Relaxed structures: Pnma SnSe(100) on I4/mcm TlInSe2(100)

6 cells of SnSe(100) on 2 of TlInSe2(100), with [010] along [010]; the film is strained by −0.7% and −1.9% in the plane and +0.7% along its normal. The learned potential PET-MAD placed the film on the substrate, for up to three pairs of terminations. DFT then relaxed up to 6 Å on each side of the interface, with the rest of the substrate held and the rest of the film rigid, and the same atoms of each slab alone.

The interface (24 In, 96 Se, 48 Sn and 24 Tl atoms), relaxed in r2SCAN+rVV10:
192
Lattice="0 8.0701 0 -13.7324 0 0 0 0 60.48" pbc="T T F"
Se -6.873 1.442 7.13
Se -0.007 1.442 7.13
Se -10.309 6.632 7.128
Se -3.443 6.632 7.128
In -12.021 0.009 8.428
In -5.154 0.009 8.428
In -8.588 8.065 8.424
In -1.722 8.065 8.424
Tl -8.588 4.011 8.613
Tl -1.722 4.011 8.613
Tl -12.021 4.059 8.615
Tl -5.155 4.059 8.615
Se -10.299 1.412 9.867
Se -3.433 1.412 9.867
Se -6.868 6.66 9.866
Se -0.002 6.66 9.866
Se -6.866 2.636 11.136
Se 0 2.636 11.136
Se -10.299 5.432 11.136
Se -3.433 5.432 11.136
Tl -12.016 0 12.529
Tl -8.583 0 12.529
Tl -5.15 0 12.529
Tl -1.716 0 12.529
In -12.016 4.035 12.529
In -8.583 4.035 12.529
In -5.15 4.035 12.529
In -1.716 4.035 12.529
Se -10.299 2.634 13.93
Se -3.433 2.634 13.93
Se -6.866 5.436 13.93
Se 0 5.436 13.93
Se -6.866 1.401 15.163
Se 0 1.401 15.163
Se -10.299 6.669 15.163
Se -3.433 6.669 15.163
In -12.016 0 16.564
In -8.583 0 16.564
In -5.15 0 16.564
In -1.716 0 16.564
Tl -12.016 4.035 16.564
Tl -8.583 4.035 16.564
Tl -5.15 4.035 16.564
Tl -1.716 4.035 16.564
Se -10.299 1.401 17.965
Se -3.433 1.401 17.965
Se -6.866 6.669 17.965
Se 0 6.669 17.965
Se -6.866 2.634 19.198
Se 0 2.634 19.198
Se -10.299 5.436 19.198
Se -3.433 5.436 19.198
Tl -12.016 0 20.599
Tl -8.583 0 20.599
Tl -5.15 0 20.599
Tl -1.716 0 20.599
In -12.016 4.035 20.599
In -8.583 4.035 20.599
In -5.15 4.035 20.599
In -1.716 4.035 20.599
Se -10.299 2.634 22
Se -3.433 2.634 22
Se -6.866 5.436 22
Se 0 5.436 22
Se -6.866 1.401 23.233
Se 0 1.401 23.233
Se -10.299 6.669 23.233
Se -3.433 6.669 23.233
In -12.016 0 24.634
In -8.583 0 24.634
In -5.15 0 24.634
In -1.716 0 24.634
Tl -12.016 4.035 24.634
Tl -8.583 4.035 24.634
Tl -5.15 4.035 24.634
Tl -1.716 4.035 24.634
Se -10.299 1.384 26.044
Se -3.434 1.381 26.043
Se -6.867 6.695 26.048
Se -0.001 6.68 26.039
Se -13.697 2.55 27.204
Se -10.282 5.521 27.243
Se -6.855 2.612 27.287
Se -3.41 5.455 27.256
Tl -5.063 0.081 28.615
In -1.701 3.942 28.613
In -12.017 4.054 28.588
Tl -1.644 7.889 28.645
Tl -8.507 0.028 28.662
Tl -11.957 0.061 28.702
In -8.579 4.08 28.657
In -5.128 4.053 28.691
Se -6.853 5.524 29.95
Se -3.425 2.557 29.954
Se -10.311 2.654 29.959
Se -0.022 5.388 29.968
Sn -11.486 0.036 32.892
Sn -2.33 0.033 32.891
Sn -6.914 0.065 32.883
Sn -11.521 4.06 32.925
Sn -2.347 4.144 32.939
Sn -6.988 4.043 32.975
Se -0.501 2.078 33.118
Se -9.614 6.085 33.134
Se -5.023 2.059 33.221
Se -5.113 6.08 33.192
Se -9.655 2.047 33.335
Se -0.441 6.137 33.35
Se -7.349 0.042 35.568
Se -2.78 0.046 35.564
Se -11.922 0.053 35.571
Se -11.924 4.086 35.644
Se -2.771 4.081 35.643
Se -7.347 4.079 35.699
Sn -4.635 2.062 35.936
Sn -0.067 2.075 35.868
Sn -9.215 6.095 35.889
Sn -4.655 6.097 35.914
Sn -9.216 2.052 36.026
Sn -0.041 6.113 36.034
Sn -10.234 0.054 38.675
Sn -5.657 0.054 38.675
Sn -1.079 0.054 38.675
Sn -10.234 4.089 38.675
Sn -5.657 4.089 38.675
Sn -1.079 4.089 38.675
Se -12.072 2.062 39.022
Se -7.495 2.062 39.022
Se -2.917 2.062 39.022
Se -12.072 6.097 39.022
Se -7.495 6.097 39.022
Se -2.917 6.097 39.022
Se -9.783 0.043 41.413
Se -5.206 0.043 41.413
Se -0.628 0.043 41.413
Se -9.783 4.078 41.413
Se -5.206 4.078 41.413
Se -0.628 4.078 41.413
Sn -12.524 2.068 41.761
Sn -7.947 2.068 41.761
Sn -3.369 2.068 41.761
Sn -12.524 6.104 41.761
Sn -7.947 6.104 41.761
Sn -3.369 6.104 41.761
Sn -11.434 0.052 44.461
Sn -6.856 0.052 44.461
Sn -2.279 0.052 44.461
Sn -11.434 4.087 44.461
Sn -6.856 4.087 44.461
Sn -2.279 4.087 44.461
Se -9.595 2.082 44.809
Se -5.018 2.082 44.809
Se -0.44 2.082 44.809
Se -9.595 6.117 44.809
Se -5.018 6.117 44.809
Se -0.44 6.117 44.809
Se -11.883 0.066 47.199
Se -7.305 0.066 47.199
Se -2.728 0.066 47.199
Se -11.883 4.101 47.199
Se -7.305 4.101 47.199
Se -2.728 4.101 47.199
Sn -13.722 2.07 47.546
Sn -9.144 2.07 47.546
Sn -4.567 2.07 47.546
Sn -13.722 6.105 47.546
Sn -9.144 6.105 47.546
Sn -4.567 6.105 47.546
Sn -10.175 0.06 50.298
Sn -5.598 0.06 50.298
Sn -1.02 0.06 50.298
Sn -10.175 4.095 50.298
Sn -5.598 4.095 50.298
Sn -1.02 4.095 50.298
Se -12.032 2.079 50.609
Se -7.455 2.079 50.609
Se -2.877 2.079 50.609
Se -12.032 6.114 50.609
Se -7.455 6.114 50.609
Se -2.877 6.114 50.609
Se -9.741 0.058 53.011
Se -5.163 0.058 53.011
Se -0.586 0.058 53.011
Se -9.741 4.093 53.011
Se -5.163 4.093 53.011
Se -0.586 4.093 53.011
Sn -12.448 2.075 53.327
Sn -7.871 2.075 53.327
Sn -3.294 2.075 53.327
Sn -12.448 6.11 53.327
Sn -7.871 6.11 53.327
Sn -3.294 6.11 53.327

The strained slab of Pnma SnSe(100) alone (48 Se and 48 Sn atoms), relaxed in r2SCAN+rVV10:
96
Lattice="0 8.0701 0 -13.7324 0 0 0 0 33.6" pbc="T T F"
Sn -11.54 0.044 6.609
Sn -6.962 0.044 6.61
Sn -2.385 0.044 6.609
Sn -11.539 4.079 6.609
Sn -6.962 4.079 6.611
Sn -2.385 4.079 6.61
Se -9.669 2.062 6.917
Se -5.091 2.062 6.917
Se -0.514 2.062 6.916
Se -9.668 6.097 6.916
Se -5.091 6.097 6.916
Se -0.514 6.097 6.916
Se -11.955 0.044 9.3
Se -7.378 0.044 9.301
Se -2.8 0.044 9.3
Se -11.955 4.079 9.3
Se -7.378 4.079 9.301
Se -2.801 4.079 9.3
Sn -9.245 2.062 9.625
Sn -4.668 2.062 9.625
Sn -0.091 2.062 9.624
Sn -9.245 6.097 9.624
Sn -4.668 6.098 9.625
Sn -0.09 6.097 9.625
Sn -10.271 0.05 12.36
Sn -5.694 0.05 12.36
Sn -1.117 0.05 12.36
Sn -10.271 4.085 12.36
Sn -5.694 4.085 12.36
Sn -1.117 4.085 12.36
Se -12.11 2.058 12.707
Se -7.532 2.058 12.707
Se -2.955 2.058 12.707
Se -12.11 6.093 12.707
Se -7.532 6.093 12.707
Se -2.955 6.093 12.707
Se -9.821 0.039 15.098
Se -5.243 0.039 15.098
Se -0.666 0.039 15.098
Se -9.821 4.074 15.098
Se -5.243 4.074 15.098
Se -0.666 4.074 15.098
Sn -12.562 2.064 15.446
Sn -7.984 2.064 15.446
Sn -3.407 2.064 15.446
Sn -12.562 6.1 15.446
Sn -7.984 6.1 15.446
Sn -3.407 6.1 15.446
Sn -11.471 0.049 18.146
Sn -6.894 0.049 18.146
Sn -2.316 0.049 18.146
Sn -11.471 4.083 18.146
Sn -6.894 4.083 18.146
Sn -2.316 4.083 18.146
Se -9.633 2.078 18.494
Se -5.055 2.078 18.494
Se -0.478 2.078 18.494
Se -9.633 6.113 18.494
Se -5.055 6.113 18.494
Se -0.478 6.113 18.494
Se -11.92 0.062 20.884
Se -7.343 0.062 20.884
Se -2.765 0.062 20.884
Se -11.92 4.097 20.884
Se -7.343 4.097 20.884
Se -2.765 4.097 20.884
Sn -9.182 2.066 21.231
Sn -4.604 2.066 21.231
Sn -0.027 2.066 21.231
Sn -9.182 6.101 21.231
Sn -4.604 6.101 21.231
Sn -0.027 6.101 21.231
Sn -10.212 0.056 23.983
Sn -5.635 0.056 23.983
Sn -1.058 0.056 23.983
Sn -10.212 4.091 23.983
Sn -5.635 4.091 23.983
Sn -1.058 4.091 23.983
Se -12.07 2.075 24.294
Se -7.492 2.075 24.294
Se -2.915 2.075 24.294
Se -12.07 6.111 24.294
Se -7.492 6.111 24.294
Se -2.915 6.111 24.294
Se -9.778 0.054 26.696
Se -5.2 0.054 26.696
Se -0.623 0.054 26.696
Se -9.778 4.089 26.696
Se -5.2 4.089 26.696
Se -0.623 4.089 26.696
Sn -12.486 2.071 27.012
Sn -7.908 2.071 27.012
Sn -3.331 2.071 27.012
Sn -12.486 6.106 27.012
Sn -7.908 6.106 27.012
Sn -3.331 6.106 27.012
